Relaxed structures from a DFT study of the As vacancy at the Ga core of the 30° Shockley partial in GaAs (F-43m)

They can include metastable forms and reference structures, such as a clean host or a free molecule. Learned potentials proposed many of the starting structures, and made any amorphous part.

The defect in the perfect supercell (As287Ga288, charge +1), relaxed in r2SCAN:
575
Lattice="20.8284 -19.6372 0 20.8284 19.6372 0 0 0 16.0337" pbc="T T T"
As 20.824 -17.187 -0.001
Ga 23.141 -16.366 -0.001
As 16.2 -13.915 -0.001
As 23.143 -13.912 0
Ga 18.515 -13.095 0
Ga 25.459 -13.092 -0.001
As 11.573 -10.639 0.001
As 18.515 -10.64 0
As 25.46 -10.636 0
Ga 13.887 -9.82 0
Ga 20.829 -9.82 0
Ga 27.775 -9.819 0
As 13.887 -7.365 0
As 20.83 -7.365 0.001
As 27.777 -7.362 -0.001
Ga 30.098 -6.571 0
Ga 9.258 -6.547 0
Ga 16.201 -6.546 0.001
Ga 23.144 -6.546 0.002
As 9.257 -4.092 0
As 16.201 -4.091 0.001
As 23.146 -4.092 0.002
As 30.049 -4.108 -0.001
Ga 4.626 -3.274 -0.001
Ga 11.572 -3.274 0.001
Ga 18.515 -3.272 0.002
Ga 25.458 -3.269 0.002
As 4.627 -0.819 -0.001
As 11.571 -0.818 0
As 18.513 -0.817 0.001
As 25.452 -0.817 0.005
As 32.404 -0.777 -0.001
Ga 6.943 0.001 -0.001
Ga 13.885 0 0.001
Ga 20.826 0.001 0.003
Ga 27.76 0.007 0.008
Ga 34.742 -0.004 -0.001
As 6.943 2.457 0
As 13.884 2.457 0
As 20.827 2.455 0.001
As 27.768 2.457 0.005
Ga 9.257 3.276 -0.001
Ga 16.197 3.276 0
Ga 23.14 3.274 0.003
Ga 30.082 3.27 0.001
Ga 37.03 3.269 -0.001
As 9.259 5.734 0
As 23.142 5.728 0.001
As 30.087 5.723 0.002
Ga 25.456 6.546 0.002
Ga 32.401 6.544 0.001
As 11.572 9.015 -0.001
As 25.458 9 0
Ga 27.773 9.816 0.001
As 27.772 12.271 -0.001
Ga 32.237 -3.157 0.29
Ga 19.674 -16.363 2.005
As 19.673 -13.91 2.004
As 26.613 -13.911 2.004
Ga 15.045 -13.093 2.004
Ga 21.988 -13.092 2.004
As 15.045 -10.639 2.004
As 21.988 -10.637 2.004
As 28.926 -10.638 2.006
Ga 10.416 -9.82 2.005
Ga 17.359 -9.82 2.005
Ga 24.302 -9.82 2.005
As 10.416 -7.366 2.004
As 17.359 -7.365 2.005
As 24.303 -7.364 2.005
As 31.238 -7.368 2.013
Ga 26.618 -6.55 2.007
Ga 33.55 -6.569 1.991
Ga 12.73 -6.547 2.005
Ga 19.673 -6.546 2.005
As 5.784 -4.093 2.003
As 12.729 -4.092 2.005
As 19.674 -4.09 2.006
As 26.609 -4.094 2.009
As 33.58 -4.108 2.044
Ga 8.099 -3.274 2.004
Ga 15.044 -3.273 2.006
Ga 21.987 -3.272 2.007
Ga 28.912 -3.261 2.04
Ga 35.892 -3.259 1.99
As 1.15 -0.821 2.001
As 8.099 -0.818 2.004
As 15.042 -0.817 2.005
As 21.984 -0.818 2.007
As 28.92 -0.812 2.014
As 35.873 -0.813 2.013
Ga 3.468 -0.002 2.002
Ga 10.413 0.001 2.004
Ga 17.355 0.002 2.006
Ga 24.295 0.002 2.01
Ga 31.226 0.011 2.04
Ga 38.19 0.005 2.008
As 3.468 2.452 2.003
As 10.413 2.457 2.003
As 17.355 2.458 2.004
As 24.298 2.455 2.008
As 31.244 2.46 2.009
As 38.186 2.456 2.005
Ga 5.784 3.271 2.004
Ga 12.727 3.276 2.002
Ga 19.67 3.274 2.005
Ga 26.61 3.275 2.01
Ga 33.562 3.27 2.007
As 12.726 5.734 2.002
As 19.671 5.728 2.003
As 26.614 5.728 2.007
As 33.559 5.723 2.004
Ga 8.098 6.543 2.005
Ga 21.985 6.545 2.005
Ga 28.928 6.543 2.007
Ga 15.035 6.564 1.991
As 15.032 9.031 1.982
As 21.986 9 2.002
As 28.93 8.997 2.005
Ga 10.41 9.812 2.008
Ga 17.355 9.821 1.996
Ga 24.301 9.818 2.004
As 17.355 12.275 1.995
As 24.3 12.272 2.002
Ga 19.669 13.092 1.996
Ga 26.615 13.089 2.003
As 19.638 15.546 1.981
Ga 21.965 16.363 1.991
As 20.829 -17.183 4.009
Ga 23.143 -16.365 4.008
As 16.202 -13.909 4.009
As 23.143 -13.911 4.009
Ga 18.517 -13.091 4.009
Ga 25.457 -13.094 4.009
As 11.574 -10.639 4.009
As 18.517 -10.637 4.009
As 25.457 -10.638 4.01
Ga 13.888 -9.819 4.009
Ga 20.831 -9.818 4.009
Ga 27.769 -9.823 4.011
As 13.888 -7.365 4.009
As 20.831 -7.364 4.009
As 27.769 -7.367 4.013
Ga 30.079 -6.552 4.019
Ga 9.258 -6.548 4.008
Ga 16.202 -6.546 4.009
Ga 23.145 -6.547 4.011
As 9.255 -4.093 4.009
As 16.203 -4.091 4.01
As 23.145 -4.092 4.012
As 30.081 -4.095 4.026
As 37.026 -4.093 3.998
Ga 4.62 -3.275 4.003
Ga 11.57 -3.274 4.009
Ga 18.518 -3.271 4.012
Ga 25.456 -3.27 4.02
As 4.624 -0.82 4.007
As 11.57 -0.818 4.008
As 18.513 -0.816 4.011
As 25.455 -0.818 4.015
As 32.402 -0.813 4.026
As 39.343 -0.818 4.009
Ga 0.001 0.001 4.008
Ga 6.94 -0.002 4.008
Ga 13.884 0.001 4.008
Ga 20.827 0.001 4.012
Ga 27.764 0.005 4.024
Ga 34.718 0.008 4.018
As 6.941 2.453 4.008
As 13.883 2.458 4.007
As 20.827 2.455 4.01
As 27.77 2.456 4.015
As 34.717 2.457 4.013
Ga 9.255 3.271 4.008
Ga 16.195 3.281 4.004
Ga 23.141 3.273 4.013
Ga 30.083 3.273 4.019
Ga 37.033 3.276 4.011
As 9.255 5.726 4.009
As 16.194 5.74 3.998
As 23.142 5.727 4.01
As 30.088 5.725 4.012
Ga 11.569 6.543 4.008
Ga 18.512 6.547 4.005
Ga 25.457 6.545 4.011
Ga 32.403 6.544 4.01
As 11.57 8.999 4.009
As 18.511 9.002 4.001
As 25.457 8.999 4.009
Ga 13.883 9.819 4.002
Ga 20.827 9.819 4.003
Ga 27.773 9.814 4.011
As 13.886 12.276 3.998
As 20.826 12.274 4
As 27.772 12.269 4.008
Ga 16.202 13.09 3.999
Ga 23.141 13.091 4.004
As 23.129 15.546 3.998
Ga 18.513 16.366 4.002
Ga 32.383 -3.261 4.052
Ga 19.674 -16.363 6.013
As 19.673 -13.909 6.013
As 26.613 -13.911 6.013
Ga 15.046 -13.09 6.014
Ga 21.987 -13.091 6.013
As 15.046 -10.637 6.013
As 21.987 -10.637 6.014
As 28.927 -10.639 6.014
Ga 10.416 -9.822 6.014
Ga 17.36 -9.818 6.014
Ga 24.3 -9.82 6.014
As 10.415 -7.367 6.013
As 17.361 -7.363 6.014
As 24.3 -7.365 6.016
As 31.242 -7.368 6.016
Ga 33.553 -6.551 6.004
Ga 12.73 -6.547 6.013
Ga 19.675 -6.545 6.015
Ga 26.613 -6.548 6.018
As 5.777 -4.093 6.01
As 12.729 -4.092 6.013
As 19.678 -4.09 6.017
As 26.615 -4.093 6.023
As 33.564 -4.096 6.036
Ga 8.094 -3.275 6.012
Ga 15.043 -3.272 6.013
Ga 21.994 -3.272 6.021
Ga 28.923 -3.269 6.031
Ga 35.876 -3.268 6.004
As 1.156 -0.819 6.012
As 8.096 -0.82 6.012
As 15.041 -0.816 6.013
As 21.987 -0.818 6.017
As 28.928 -0.818 6.024
As 35.874 -0.817 6.016
Ga 3.471 -0.001 6.012
Ga 10.412 -0.002 6.013
Ga 17.354 0.006 6.013
Ga 24.299 0 6.021
Ga 31.237 0.004 6.031
Ga 38.19 0.003 6.013
As 3.471 2.453 6.013
As 10.412 2.453 6.013
As 17.352 2.463 6.011
As 24.3 2.454 6.018
As 31.246 2.454 6.022
As 38.188 2.456 6.014
Ga 5.785 3.271 6.013
Ga 12.726 3.272 6.012
Ga 19.668 3.274 6.013
Ga 26.613 3.273 6.021
Ga 33.56 3.275 6.018
As 12.726 5.727 6.012
As 19.668 5.729 6.01
As 26.615 5.726 6.016
As 33.56 5.727 6.015
Ga 8.098 6.542 6.013
Ga 15.04 6.546 6.008
Ga 21.983 6.547 6.012
Ga 28.931 6.537 6.02
As 15.042 9.001 6.005
As 21.983 9.002 6.009
As 28.931 8.993 6.016
Ga 10.412 9.813 6.013
Ga 17.357 9.817 6.006
Ga 24.299 9.819 6.011
As 17.359 12.272 6.002
As 24.298 12.274 6.009
Ga 19.673 13.091 6.006
Ga 26.614 13.09 6.011
As 19.671 15.545 6.005
Ga 21.985 16.364 6.008
As 20.829 -17.183 8.017
Ga 23.144 -16.365 8.017
As 16.203 -13.909 8.018
As 23.143 -13.91 8.018
Ga 18.517 -13.091 8.018
Ga 25.457 -13.093 8.018
As 11.573 -10.64 8.019
As 18.517 -10.636 8.018
As 25.457 -10.638 8.018
Ga 13.888 -9.82 8.018
Ga 20.831 -9.818 8.019
Ga 27.77 -9.822 8.018
As 13.887 -7.365 8.018
As 20.832 -7.363 8.02
As 27.773 -7.366 8.02
Ga 30.086 -6.554 8.023
Ga 9.257 -6.548 8.017
Ga 16.202 -6.546 8.018
Ga 23.146 -6.545 8.021
As 9.254 -4.092 8.016
As 16.201 -4.091 8.018
As 23.156 -4.091 8.027
As 30.091 -4.098 8.03
As 37.035 -4.095 7.999
Ga 4.623 -3.274 8.017
Ga 11.57 -3.274 8.017
Ga 18.515 -3.271 8.018
Ga 25.474 -3.272 8.035
Ga 32.392 -3.267 8.04
As 4.625 -0.82 8.017
As 11.569 -0.818 8.017
As 18.512 -0.815 8.017
As 25.46 -0.819 8.027
As 32.408 -0.821 8.03
As 39.343 -0.818 8.015
Ga 0.001 0.001 8.016
Ga 6.941 -0.002 8.017
Ga 13.883 0.001 8.018
Ga 20.826 0.002 8.02
Ga 27.771 0 8.029
Ga 34.722 0.002 8.023
As 6.941 2.453 8.017
As 13.883 2.457 8.017
As 20.826 2.456 8.017
As 27.773 2.452 8.027
As 34.717 2.454 8.019
Ga 9.255 3.271 8.017
Ga 16.195 3.279 8.018
Ga 23.14 3.274 8.019
Ga 30.091 3.257 8.035
Ga 37.032 3.275 8.018
As 9.256 5.726 8.017
As 16.195 5.736 8.017
As 23.141 5.729 8.016
As 30.091 5.714 8.027
Ga 11.569 6.544 8.016
Ga 18.513 6.545 8.014
Ga 25.455 6.547 8.019
Ga 32.402 6.543 8.021
As 11.571 8.999 8.015
As 18.514 8.999 8.011
As 25.457 9 8.016
Ga 13.884 9.815 8.009
Ga 20.828 9.818 8.014
Ga 27.772 9.816 8.017
As 13.891 12.268 7.999
As 20.829 12.273 8.01
As 27.771 12.271 8.016
Ga 16.205 13.088 8.005
Ga 23.144 13.091 8.014
As 23.134 15.545 8.017
Ga 18.518 16.366 8.009
Ga 19.673 -16.364 10.02
As 19.673 -13.91 10.022
As 26.614 -13.911 10.022
Ga 15.045 -13.095 10.023
Ga 21.988 -13.091 10.022
As 15.044 -10.64 10.023
As 21.989 -10.636 10.023
As 28.929 -10.637 10.021
Ga 10.415 -9.82 10.022
Ga 17.359 -9.82 10.022
Ga 24.304 -9.818 10.023
Ga 31.24 -9.816 10.015
As 10.415 -7.366 10.021
As 17.359 -7.365 10.022
As 24.305 -7.363 10.025
As 31.247 -7.363 10.024
Ga 33.565 -6.557 9.999
Ga 12.729 -6.547 10.021
Ga 19.672 -6.545 10.023
Ga 26.619 -6.546 10.025
As 5.783 -4.093 10.02
As 12.728 -4.092 10.021
As 19.674 -4.09 10.023
As 26.646 -4.092 10.044
As 33.581 -4.108 10.04
Ga 8.098 -3.274 10.021
Ga 15.042 -3.273 10.022
Ga 21.987 -3.272 10.025
Ga 28.972 -3.27 10.047
Ga 35.885 -3.278 9.999
As 1.152 -0.82 10.021
As 8.098 -0.819 10.021
As 15.041 -0.817 10.022
As 21.984 -0.818 10.024
As 28.934 -0.823 10.038
As 35.871 -0.824 10.025
Ga 3.469 -0.002 10.022
Ga 10.413 0 10.022
Ga 17.355 0.002 10.022
Ga 24.296 0.002 10.026
Ga 31.253 -0.041 10.046
Ga 38.182 0.001 10.016
As 31.254 2.425 10.043
As 3.469 2.453 10.022
As 10.413 2.456 10.022
As 17.354 2.458 10.021
As 24.298 2.456 10.024
As 38.187 2.453 10.021
Ga 5.784 3.271 10.022
Ga 12.727 3.275 10.022
Ga 19.669 3.274 10.021
Ga 26.61 3.275 10.026
Ga 33.56 3.268 10.024
As 12.727 5.732 10.021
As 19.67 5.729 10.02
As 26.614 5.728 10.023
As 33.558 5.721 10.024
Ga 8.099 6.544 10.02
Ga 21.984 6.546 10.021
Ga 28.929 6.543 10.024
Ga 15.038 6.556 10.024
As 15.039 9.018 10.023
As 21.986 9 10.018
As 28.93 8.997 10.022
Ga 17.36 9.815 10.015
Ga 24.3 9.819 10.02
As 17.365 12.267 10.005
As 24.299 12.273 10.019
Ga 19.676 13.089 10.015
Ga 26.615 13.09 10.02
As 19.653 15.543 10.023
Ga 21.974 16.363 10.023
As 20.825 -17.186 12.025
Ga 23.142 -16.366 12.027
As 16.201 -13.916 12.027
As 23.144 -13.911 12.026
Ga 18.515 -13.095 12.026
Ga 25.459 -13.091 12.026
As 11.573 -10.64 12.026
As 18.516 -10.64 12.027
As 25.462 -10.636 12.027
Ga 13.887 -9.82 12.026
Ga 20.83 -9.82 12.026
Ga 27.776 -9.818 12.026
As 13.887 -7.365 12.026
As 20.831 -7.365 12.027
As 27.777 -7.363 12.028
Ga 9.258 -6.547 12.025
Ga 16.201 -6.546 12.026
Ga 23.144 -6.546 12.027
Ga 30.087 -6.546 12.031
As 9.256 -4.092 12.025
As 16.201 -4.091 12.026
As 23.147 -4.092 12.029
As 36.997 -4.107 12.016
Ga 4.626 -3.274 12.025
Ga 11.571 -3.274 12.026
Ga 18.514 -3.272 12.027
Ga 25.46 -3.272 12.03
As 4.627 -0.819 12.025
As 11.57 -0.818 12.026
As 18.512 -0.817 12.027
As 25.454 -0.818 12.03
As 39.333 -0.823 12.022
Ga 6.942 0 12.026
Ga 13.884 0.001 12.026
Ga 20.826 0.001 12.027
Ga 27.762 0.006 12.03
Ga 34.715 -0.002 12.032
As 34.715 2.448 12.028
As 6.943 2.456 12.026
As 13.884 2.457 12.025
As 20.826 2.456 12.026
As 27.769 2.457 12.03
Ga 9.257 3.275 12.026
Ga 16.197 3.276 12.025
Ga 23.139 3.275 12.027
Ga 30.085 3.269 12.029
Ga 37.029 3.267 12.025
As 9.258 5.732 12.025
As 16.198 5.734 12.024
As 23.142 5.728 12.025
As 30.088 5.722 12.028
Ga 11.571 6.548 12.026
Ga 18.514 6.546 12.024
Ga 25.455 6.546 12.026
Ga 32.401 6.544 12.027
As 11.572 9.011 12.021
As 18.515 9.001 12.021
As 25.457 9 12.024
Ga 13.878 9.83 12.035
Ga 20.83 9.818 12.022
Ga 27.772 9.817 12.026
As 13.891 12.306 12.014
As 20.828 12.272 12.021
As 27.772 12.271 12.024
Ga 16.214 13.083 12.002
Ga 23.143 13.09 12.023
As 23.137 15.545 12.024
Ga 18.499 16.367 12.036
Ga 20.826 19.635 12.026
As 30.165 -4.096 12.07
Ga 32.541 -3.369 12.141
As 32.43 -0.888 12.069
Ga 19.658 -16.384 14.029
As 19.664 -13.924 14.03
As 26.624 -13.898 14.03
Ga 15.044 -13.094 14.03
Ga 21.981 -13.1 14.03
As 15.044 -10.639 14.03
As 21.985 -10.643 14.03
As 28.952 -10.606 14.029
Ga 10.416 -9.82 14.03
Ga 17.358 -9.82 14.03
Ga 24.3 -9.822 14.03
Ga 31.277 -9.78 14.027
As 10.415 -7.366 14.03
As 17.358 -7.365 14.03
As 24.302 -7.366 14.032
As 31.303 -7.288 14.024
Ga 12.73 -6.547 14.03
Ga 19.672 -6.546 14.031
Ga 26.615 -6.549 14.029
Ga 33.601 -6.327 13.963
As 5.783 -4.092 14.029
As 12.729 -4.092 14.03
As 19.673 -4.091 14.031
As 26.621 -4.093 14.033
Ga 35.665 -3.393 13.961
Ga 8.099 -3.274 14.029
Ga 15.043 -3.273 14.03
Ga 21.987 -3.272 14.032
Ga 28.926 -3.258 14.013
As 35.819 -0.903 14.024
As 1.155 -0.819 14.028
As 8.099 -0.819 14.03
As 15.042 -0.817 14.03
As 21.984 -0.818 14.032
As 28.919 -0.812 14.037
Ga 3.473 0.002 14.029
Ga 10.414 0 14.03
Ga 17.355 0.002 14.031
Ga 24.295 0.003 14.033
Ga 31.227 -0.003 14.013
Ga 38.159 -0.047 14.027
As 31.246 2.448 14.032
As 38.164 2.421 14.029
As 3.474 2.458 14.03
As 10.414 2.456 14.03
As 17.355 2.458 14.03
As 24.297 2.456 14.032
Ga 5.791 3.28 14.03
Ga 12.727 3.274 14.03
Ga 19.669 3.274 14.03
Ga 26.609 3.276 14.033
Ga 33.559 3.271 14.029
As 12.728 5.732 14.028
As 19.671 5.728 14.028
As 26.613 5.728 14.031
As 33.558 5.724 14.031
Ga 21.985 6.546 14.029
Ga 28.928 6.543 14.031
Ga 8.113 6.564 14.029
Ga 15.04 6.55 14.028
As 15.045 9.012 14.025
As 21.986 9 14.027
As 28.93 8.997 14.03
Ga 17.363 9.824 14.025
Ga 24.3 9.818 14.029
As 17.353 12.277 14.023
As 24.3 12.272 14.027
Ga 19.669 13.085 14.024
Ga 26.615 13.09 14.029
As 19.662 15.54 14.025
Ga 21.982 16.365 14.028
As 36.95 -4.095 15.978
As 39.329 -0.824 16.032
As 34.715 2.447 16.032
As 16.198 5.734 16.031
Ga 18.514 6.547 16.031
Ga 11.572 6.551 16.03
As 18.515 9.002 16.029
Ga 20.83 9.818 16.031
Ga 13.87 9.856 16.001
As 13.865 12.347 15.981
As 20.828 12.272 16.029
Ga 16.197 13.095 16.031
Ga 23.143 13.09 16.031
As 23.137 15.544 16.031
Ga 18.472 16.365 16
Ga 20.824 19.634 16.03
